Relaxed structures: P212121 Ag2SiO3(010) on P-4m2 InGaSb2(100) [zincblende (110)]

2 cells of Ag2SiO3(010) on 3 of InGaSb2(100), with [100] along [010]; the film is strained by −2.3% and −3.7% in the plane and +4.5% along its normal. The learned potential PET-MAD placed the film on the substrate, for up to three pairs of terminations. DFT then relaxed up to 6 Å on each side of the interface, with the rest of the substrate held and the rest of the film rigid, and the same atoms of each slab alone.

The interface (56 Ag, 15 Ga, 15 In, 84 O, 30 Sb and 28 Si atoms), relaxed in r2SCAN+rVV10:
228
Lattice="4.4447 0 0 0 19.1647 0 0 0 61.44" pbc="T T F"
Sb 4.442 1.559 6.918
Sb 4.442 7.947 6.918
Sb 4.442 14.336 6.918
Ga 2.219 2.757 7.778
Ga 2.219 9.146 7.778
Ga 2.219 15.534 7.778
In 0.003 0.08 9.351
In 0.003 6.468 9.351
In 0.003 12.856 9.351
Sb 2.222 4.736 9.511
Sb 2.222 11.124 9.511
Sb 2.222 17.512 9.511
Sb 0 1.708 11.679
Ga 2.222 3.194 11.679
Sb 0 8.096 11.679
Ga 2.222 9.582 11.679
Sb 0 14.484 11.679
Ga 2.222 15.971 11.679
In 0 0 13.901
Sb 2.222 4.681 13.901
In 0 6.388 13.901
Sb 2.222 11.069 13.901
In 0 12.776 13.901
Sb 2.222 17.457 13.901
Sb 0 1.708 16.123
Ga 2.222 3.194 16.123
Sb 0 8.096 16.123
Ga 2.222 9.582 16.123
Sb 0 14.484 16.123
Ga 2.222 15.971 16.123
In 0 0 18.346
Sb 2.222 4.681 18.346
In 0 6.388 18.346
Sb 2.222 11.069 18.346
In 0 12.776 18.346
Sb 2.222 17.457 18.346
Sb 0 1.708 20.568
Ga 2.222 3.194 20.568
Sb 0 8.096 20.568
Ga 2.222 9.582 20.568
Sb 0 14.484 20.568
Ga 2.222 15.971 20.568
Sb 2.275 4.696 22.665
In 0.061 6.361 22.777
Sb 2.203 11.079 22.767
Sb 2.186 17.542 22.8
In 4.404 0.098 22.894
In 4.409 12.845 22.885
Ga 2.363 9.22 24.671
Ga 2.149 3.328 24.889
Sb 0.132 7.805 25.125
Sb 4.373 1.849 25.156
Sb 4.365 14.738 25.166
Ga 2.119 16.303 25.165
In 0.419 12.384 26.679
Sb 2.602 10.729 26.753
Sb 1.781 4.93 26.983
Sb 2.305 17.752 27.497
In 0.072 0.388 27.598
Ag 3.952 6.639 27.651
Ag 3.21 14.864 27.848
O 1.595 3.176 28.01
O 1.583 13.19 28.281
In 1.769 9.068 28.875
O 4.331 1.879 29.502
Si 0.951 3.187 29.5
Ag 1.761 6.362 29.532
Ag 1.613 16.347 29.607
Si 0.858 13.14 29.714
O 4.199 11.921 29.775
O 0.266 4.575 29.868
O 0.139 14.573 29.902
Ag 3.942 7.989 30.179
O 2.482 0.281 30.596
O 2.11 2.871 30.601
O 2.374 10.153 30.657
Si 3.228 1.69 30.786
Si 3.096 11.572 30.95
O 1.965 12.79 30.876
Ag 3.791 17.863 31
Ag 3.484 5.126 31.528
Ag 3.429 14.831 31.637
O 0.825 7.13 31.741
O 0.911 16.676 31.727
O 3.944 1.921 32.206
O 3.749 11.584 32.414
Ag 1.23 0.392 32.616
Ag 1.06 9.889 32.552
Ag 0.769 3.478 33.069
O 2.125 5.294 33.223
Si 1.466 6.788 33.154
Ag 0.699 13.064 33.175
Si 1.471 16.362 33.187
O 2.098 14.878 33.305
O 2.591 7.937 33.517
O 2.57 17.539 33.532
O 0.363 6.863 34.38
O 0.335 16.451 34.356
O 0.008 9.493 34.619
O 0.008 19.075 34.619
Si 3.711 8.059 34.707
Si 3.711 17.641 34.707
Ag 3.046 1.559 34.764
Ag 3.046 11.142 34.764
Ag 3.381 4.758 35.041
Ag 3.381 14.34 35.041
O 1.592 3.006 35.306
O 1.592 12.588 35.306
O 3.118 7.797 36.174
O 3.118 17.379 36.174
Ag 1.342 9.553 36.437
Ag 1.342 19.136 36.437
Ag 1.669 6.342 36.713
Ag 1.669 15.924 36.713
Si 1.005 3.266 36.775
Si 1.005 12.848 36.775
O 0.258 4.697 36.865
O 0.258 14.279 36.865
O 4.361 2.096 37.173
O 4.361 11.678 37.173
O 2.139 3.22 37.968
O 2.139 12.802 37.968
O 2.486 0.618 38.276
O 2.486 10.2 38.276
Si 3.228 2.051 38.367
Ag 3.892 8.552 38.421
Si 3.228 11.633 38.367
Ag 3.892 18.135 38.421
Ag 3.564 5.347 38.702
Ag 3.564 14.93 38.702
O 0.899 7.103 38.961
O 0.899 16.686 38.961
O 3.822 2.31 39.834
O 3.822 11.892 39.834
Ag 1.152 0.554 40.091
Ag 1.152 10.137 40.091
Ag 0.829 3.764 40.367
Si 1.491 6.844 40.428
Ag 0.829 13.347 40.367
Si 1.491 16.426 40.428
O 2.237 5.413 40.519
O 2.237 14.995 40.519
O 2.58 8.014 40.824
O 2.58 17.596 40.824
O 0.359 6.893 41.622
O 0.359 16.475 41.622
O 0.008 9.493 41.931
O 0.008 19.075 41.931
Si 3.711 8.059 42.019
Si 3.711 17.641 42.019
Ag 3.046 1.559 42.076
Ag 3.046 11.142 42.076
Ag 3.381 4.758 42.352
Ag 3.381 14.34 42.352
O 1.592 3.006 42.618
O 1.592 12.588 42.618
O 3.118 7.797 43.486
O 3.118 17.379 43.486
Ag 1.342 9.553 43.749
Ag 1.342 19.136 43.749
Ag 1.669 6.342 44.025
Ag 1.669 15.924 44.025
Si 1.005 3.266 44.087
Si 1.005 12.848 44.087
O 0.258 4.697 44.177
O 0.258 14.279 44.177
O 4.361 2.096 44.485
O 4.361 11.678 44.485
O 2.139 3.22 45.28
O 2.139 12.802 45.28
O 2.486 0.618 45.588
O 2.486 10.2 45.588
Si 3.228 2.051 45.678
Ag 3.892 8.552 45.733
Si 3.228 11.633 45.678
Ag 3.892 18.135 45.733
Ag 3.564 5.347 46.014
Ag 3.564 14.93 46.014
O 0.899 7.103 46.273
O 0.899 16.686 46.273
O 3.822 2.31 47.146
O 3.822 11.892 47.146
Ag 1.152 0.554 47.403
Ag 1.152 10.137 47.403
Ag 0.829 3.764 47.679
Si 1.491 6.844 47.74
Ag 0.829 13.347 47.679
Si 1.491 16.426 47.74
O 2.237 5.413 47.831
O 2.237 14.995 47.831
O 2.58 8.014 48.135
O 2.58 17.596 48.135
O 0.356 6.924 48.922
O 0.356 16.506 48.922
O 4.376 9.554 49.23
O 4.376 19.136 49.23
Si 3.706 8.081 49.321
Si 3.706 17.663 49.321
Ag 3.054 1.812 49.36
Ag 3.054 11.394 49.36
Ag 3.372 4.776 49.773
Ag 3.372 14.359 49.773
O 1.507 3.155 50.066
O 1.507 12.737 50.066
O 3.094 7.75 50.768
O 3.094 17.332 50.768
Ag 1.331 0.241 50.864
Ag 1.331 9.824 50.864
Ag 1.602 6.4 51.369
Ag 1.602 15.982 51.369
Si 0.904 3.41 51.554
Si 0.904 12.992 51.554
O 0.217 4.871 51.653
O 0.217 14.453 51.653
O 4.202 2.24 51.797
O 4.202 11.823 51.797
Ag 4.135 8.486 52.623
Ag 4.135 18.069 52.623
O 2.454 0.494 52.686
O 2.454 10.077 52.686
O 1.986 3.174 52.754
O 1.986 12.756 52.754
Si 3.097 2.005 53.006
Si 3.097 11.587 53.006
Ag 0.938 0.8 54.259
Ag 0.938 10.382 54.259
O 3.642 1.935 54.502
O 3.642 11.517 54.502

The strained slab of P212121 Ag2SiO3(010) alone (56 Ag, 84 O and 28 Si atoms), relaxed in r2SCAN+rVV10:
168
Lattice="4.4447 0 0 0 19.1647 0 0 0 40.32" pbc="T T F"
Ag 3.301 3.298 6.643
O 1.166 3.216 7.041
O 1.399 12.939 7.151
Ag 3.137 14.088 7.395
Si 0.764 3.306 8.6
Si 0.864 12.879 8.653
O 4.173 2.062 8.912
O 0.127 4.775 8.907
O 4.192 11.712 8.892
Ag 1.854 6.267 9.012
O 0.237 14.387 8.979
Ag 1.882 16.011 9.032
O 1.952 3.075 9.717
O 1.968 12.626 9.856
O 2.355 0.43 10.01
O 2.425 9.992 9.984
Si 3.045 1.896 10.077
Si 3.112 11.452 10.089
Ag 3.768 8.424 10.286
Ag 3.732 18.046 10.299
Ag 3.547 5.052 10.76
Ag 3.527 14.646 10.767
O 0.843 7.103 10.879
O 0.824 16.73 10.886
O 3.616 2.195 11.569
O 3.718 11.7 11.576
Ag 1.123 10.069 11.845
Ag 1.081 0.521 11.867
Ag 0.801 3.456 12.269
Si 1.458 6.772 12.323
Ag 0.798 13.056 12.277
Si 1.45 16.372 12.322
O 2.138 5.3 12.398
O 2.124 14.899 12.391
O 2.551 7.938 12.711
O 2.549 17.53 12.711
O 0.327 6.841 13.513
O 0.323 16.425 13.512
O 4.438 9.47 13.793
O 4.438 19.053 13.793
Ag 3.031 1.537 13.938
Si 3.697 8.036 13.882
Ag 3.031 11.119 13.938
Si 3.697 17.619 13.882
Ag 3.366 4.735 14.215
Ag 3.366 14.318 14.215
O 1.578 2.983 14.48
O 1.578 12.566 14.48
O 3.103 7.774 15.348
O 3.103 17.357 15.348
Ag 1.327 9.531 15.611
Ag 1.327 19.113 15.611
Si 0.99 3.243 15.949
Ag 1.654 6.319 15.887
Si 0.99 12.825 15.949
Ag 1.654 15.901 15.887
O 0.243 4.674 16.039
O 0.243 14.257 16.039
O 4.346 2.073 16.348
O 4.346 11.655 16.348
O 2.124 3.197 17.142
O 2.124 12.779 17.142
O 2.472 0.595 17.451
Si 3.214 2.028 17.541
O 2.472 10.177 17.451
Si 3.214 11.61 17.541
Ag 3.878 8.53 17.596
Ag 3.878 18.112 17.596
Ag 3.55 5.325 17.877
Ag 3.55 14.907 17.877
O 0.884 7.081 18.135
O 0.884 16.663 18.135
O 3.808 2.287 19.009
O 3.808 11.87 19.009
Ag 1.137 0.532 19.266
Ag 1.137 10.114 19.266
Ag 0.815 3.742 19.542
Ag 0.815 13.324 19.542
Si 1.476 6.821 19.603
Si 1.476 16.404 19.603
O 2.223 5.39 19.694
O 2.223 14.972 19.694
O 2.566 7.992 19.998
O 2.566 17.574 19.998
O 0.345 6.87 20.797
O 0.345 16.453 20.797
O 4.438 9.47 21.105
O 4.438 19.053 21.105
Si 3.697 8.036 21.194
Si 3.697 17.619 21.194
Ag 3.031 1.537 21.25
Ag 3.031 11.119 21.25
Ag 3.366 4.735 21.527
Ag 3.366 14.318 21.527
O 1.578 2.983 21.792
O 1.578 12.566 21.792
O 3.103 7.774 22.66
O 3.103 17.357 22.66
Ag 1.327 9.531 22.923
Ag 1.327 19.113 22.923
Ag 1.654 6.319 23.199
Ag 1.654 15.901 23.199
Si 0.99 3.243 23.261
Si 0.99 12.825 23.261
O 0.243 4.674 23.351
O 0.243 14.257 23.351
O 4.346 2.073 23.659
O 4.346 11.655 23.659
O 2.124 3.197 24.454
O 2.124 12.779 24.454
O 2.472 0.595 24.763
O 2.472 10.177 24.763
Si 3.214 2.028 24.853
Ag 3.878 8.53 24.908
Si 3.214 11.61 24.853
Ag 3.878 18.112 24.908
Ag 3.55 5.325 25.188
Ag 3.55 14.907 25.188
O 0.884 7.081 25.447
O 0.884 16.663 25.447
O 3.808 2.287 26.321
O 3.808 11.87 26.321
Ag 1.137 0.532 26.578
Ag 1.137 10.114 26.578
Ag 0.815 3.742 26.854
Si 1.476 6.821 26.915
Ag 0.815 13.324 26.854
Si 1.476 16.404 26.915
O 2.223 5.39 27.006
O 2.223 14.972 27.006
O 2.566 7.992 27.31
O 2.566 17.574 27.31
O 0.342 6.901 28.096
O 0.342 16.484 28.096
O 4.361 9.531 28.404
O 4.361 19.113 28.404
Ag 3.04 1.789 28.535
Si 3.692 8.058 28.495
Ag 3.04 11.372 28.535
Si 3.692 17.641 28.495
Ag 3.358 4.754 28.948
Ag 3.358 14.336 28.948
O 1.492 3.132 29.241
O 1.492 12.714 29.241
O 3.08 7.727 29.942
O 3.08 17.31 29.942
Ag 1.317 0.219 30.038
Ag 1.317 9.801 30.038
Ag 1.588 6.377 30.544
Ag 1.588 15.96 30.544
Si 0.89 3.387 30.729
Si 0.89 12.969 30.729
O 0.202 4.848 30.828
O 0.202 14.431 30.828
O 4.188 2.218 30.971
O 4.188 11.8 30.971
Ag 4.121 8.464 31.798
Ag 4.121 18.046 31.798
O 2.44 0.472 31.861
O 1.972 3.151 31.928
O 2.44 10.054 31.861
O 1.972 12.734 31.928
Si 3.082 1.982 32.18
Si 3.082 11.564 32.18
Ag 0.924 0.777 33.433
Ag 0.924 10.36 33.433
O 3.627 1.913 33.676
O 3.627 11.495 33.676

The interface (56 Ag, 15 Ga, 15 In, 84 O, 30 Sb and 28 Si atoms), relaxed in r2SCAN+rVV10:
228
Lattice="4.4447 0 0 0 19.1647 0 0 0 61.44" pbc="T T F"
Sb 2.215 4.46 6.882
Sb 2.215 10.848 6.882
Sb 2.215 17.236 6.882
In 4.438 5.939 7.632
In 4.438 12.327 7.632
In 4.438 18.715 7.632
Sb 0.003 1.752 9.324
Ga 2.228 3.246 9.264
Sb 0.003 8.14 9.324
Ga 2.228 9.634 9.264
Sb 0.003 14.528 9.324
Ga 2.228 16.023 9.264
In 0 0 11.542
Sb 2.222 4.681 11.542
In 0 6.388 11.542
Sb 2.222 11.069 11.542
In 0 12.776 11.542
Sb 2.222 17.457 11.542
Sb 0 1.708 13.764
Ga 2.222 3.194 13.764
Sb 0 8.096 13.764
Ga 2.222 9.582 13.764
Sb 0 14.484 13.764
Ga 2.222 15.971 13.764
In 0 0 15.986
Sb 2.222 4.681 15.986
In 0 6.388 15.986
Sb 2.222 11.069 15.986
In 0 12.776 15.986
Sb 2.222 17.457 15.986
Sb 0 1.708 18.209
Ga 2.222 3.194 18.209
Sb 0 8.096 18.209
Ga 2.222 9.582 18.209
Sb 0 14.484 18.209
Ga 2.222 15.971 18.209
In 0 0 20.431
Sb 2.222 4.681 20.431
In 0 6.388 20.431
Sb 2.222 11.069 20.431
In 0 12.776 20.431
Sb 2.222 17.457 20.431
Sb 0.096 1.744 22.602
Ga 2.249 9.571 22.614
Ga 2.078 15.964 22.647
Ga 2.341 3.242 22.653
Sb 0.042 8.083 22.677
Sb 4.319 14.456 22.757
In 0.223 6.147 24.73
Sb 2.176 11.094 24.848
Sb 1.868 17.639 24.759
In 4.069 0.256 24.926
Sb 2.458 4.47 24.957
In 4.375 12.843 25.107
Ga 2.038 15.936 26.695
Ga 2.4 9.271 26.773
Sb 2.946 1.887 26.953
Sb 0.169 7.819 26.997
Sb 4.237 14.747 27.559
Ag 4.23 12.083 27.982
O 2.56 0.192 28.1
Ga 0.744 2.979 28.168
Ag 0.222 5.372 28.174
O 2.721 10.374 28.255
Ag 2.341 6.918 28.957
Si 1.887 0.431 29.549
O 1.144 1.883 29.634
Si 1.99 10.489 29.699
Ag 2.883 13.86 29.747
O 1.341 11.957 29.793
O 0.89 9.291 29.874
O 0.814 18.425 29.881
O 3.026 0.433 30.725
O 3.504 7.569 30.816
O 3.11 10.223 30.866
Ag 0.412 5.847 31.016
O 3.387 16.978 31.007
Si 4.218 9.005 31.052
Si 4.127 18.415 31.067
Ag 0.398 15.464 31.152
Ag 0.119 2.7 31.463
Ag 0.121 12.309 31.579
O 1.893 4.497 31.705
O 1.903 14.089 31.733
O 0.395 9.1 32.525
O 0.299 18.755 32.52
Ag 2.189 7.437 32.749
Ag 2.113 17.121 32.813
Ag 1.784 1.041 33.085
Si 2.475 4.206 33.164
Ag 1.778 10.598 33.183
Si 2.485 13.793 33.202
O 3.183 2.747 33.254
O 3.167 12.326 33.277
O 3.576 5.383 33.558
O 3.57 14.957 33.58
O 1.351 4.285 34.373
O 1.334 13.854 34.365
O 1.004 6.896 34.669
O 1.004 16.479 34.669
Si 0.262 5.463 34.757
Ag 4.041 8.545 34.814
Si 0.262 15.045 34.757
Ag 4.041 18.128 34.814
Ag 4.376 2.161 35.09
Ag 4.376 11.744 35.09
O 2.588 0.41 35.355
O 2.588 9.992 35.355
O 4.113 5.2 36.224
O 4.113 14.783 36.224
Ag 2.337 6.957 36.486
Ag 2.337 16.539 36.486
Si 2 0.669 36.825
Ag 2.664 3.745 36.763
Si 2 10.252 36.825
Ag 2.664 13.328 36.763
O 1.253 2.1 36.915
O 1.253 11.683 36.915
O 0.912 9.082 37.223
O 0.912 18.664 37.223
O 3.135 0.623 38.017
O 3.135 10.205 38.017
O 3.482 7.603 38.326
O 3.482 17.186 38.326
Si 4.224 9.037 38.416
Si 4.224 18.619 38.416
Ag 0.443 5.956 38.471
Ag 0.443 15.538 38.471
Ag 0.115 2.751 38.752
Ag 0.115 12.333 38.752
O 1.894 4.507 39.01
O 1.894 14.089 39.01
O 0.373 9.296 39.884
O 0.373 18.878 39.884
Ag 2.147 7.54 40.141
Ag 2.147 17.123 40.141
Ag 1.825 1.168 40.417
Ag 1.825 10.75 40.417
Si 2.486 4.248 40.478
Si 2.486 13.83 40.478
O 3.232 2.816 40.569
O 3.232 12.399 40.569
O 3.576 5.418 40.873
O 3.576 15 40.873
O 1.355 4.296 41.672
O 1.355 13.879 41.672
O 1.004 6.896 41.98
O 1.004 16.479 41.98
Si 0.262 5.463 42.069
Ag 4.041 8.545 42.126
Si 0.262 15.045 42.069
Ag 4.041 18.128 42.126
Ag 4.376 2.161 42.402
Ag 4.376 11.744 42.402
O 2.588 0.41 42.667
O 2.588 9.992 42.667
O 4.113 5.2 43.536
O 4.113 14.783 43.536
Ag 2.337 6.957 43.798
Ag 2.337 16.539 43.798
Si 2 0.669 44.136
Ag 2.664 3.745 44.075
Si 2 10.252 44.136
Ag 2.664 13.328 44.075
O 1.253 2.1 44.227
O 1.253 11.683 44.227
O 0.912 9.082 44.535
O 0.912 18.664 44.535
O 3.135 0.623 45.329
O 3.135 10.205 45.329
O 3.482 7.603 45.638
O 3.482 17.186 45.638
Si 4.224 9.037 45.728
Si 4.224 18.619 45.728
Ag 0.443 5.956 45.783
Ag 0.443 15.538 45.783
Ag 0.115 2.751 46.064
Ag 0.115 12.333 46.064
O 1.894 4.507 46.322
O 1.894 14.089 46.322
O 0.373 9.296 47.196
O 0.373 18.878 47.196
Ag 2.147 7.54 47.453
Ag 2.147 17.123 47.453
Ag 1.825 1.168 47.729
Ag 1.825 10.75 47.729
Si 2.486 4.248 47.79
Si 2.486 13.83 47.79
O 3.232 2.816 47.881
O 3.232 12.399 47.881
O 3.576 5.418 48.185
O 3.576 15 48.185
O 1.352 4.327 48.972
O 1.352 13.91 48.972
O 0.927 6.957 49.28
O 0.927 16.54 49.28
Si 0.257 5.484 49.37
Ag 4.05 8.798 49.41
Si 0.257 15.067 49.37
Ag 4.05 18.38 49.41
Ag 4.367 2.18 49.823
Ag 4.367 11.762 49.823
O 2.502 0.558 50.116
O 2.502 10.14 50.116
O 4.09 5.154 50.818
O 4.09 14.736 50.818
Ag 2.327 7.227 50.913
Ag 2.327 16.81 50.913
Ag 2.598 3.803 51.419
Ag 2.598 13.386 51.419
Si 1.9 0.813 51.604
Si 1.9 10.396 51.604
O 1.212 2.274 51.703
O 1.212 11.857 51.703
O 0.753 9.226 51.847
O 0.753 18.809 51.847
Ag 0.686 5.89 52.673
O 3.45 7.48 52.736
Ag 0.686 15.472 52.673
O 3.45 17.062 52.736
O 2.982 0.577 52.803
O 2.982 10.16 52.803
Si 4.092 8.99 53.055
Si 4.092 18.573 53.055
Ag 1.934 7.786 54.308
Ag 1.934 17.368 54.308
O 0.193 8.921 54.551
O 0.193 18.503 54.551
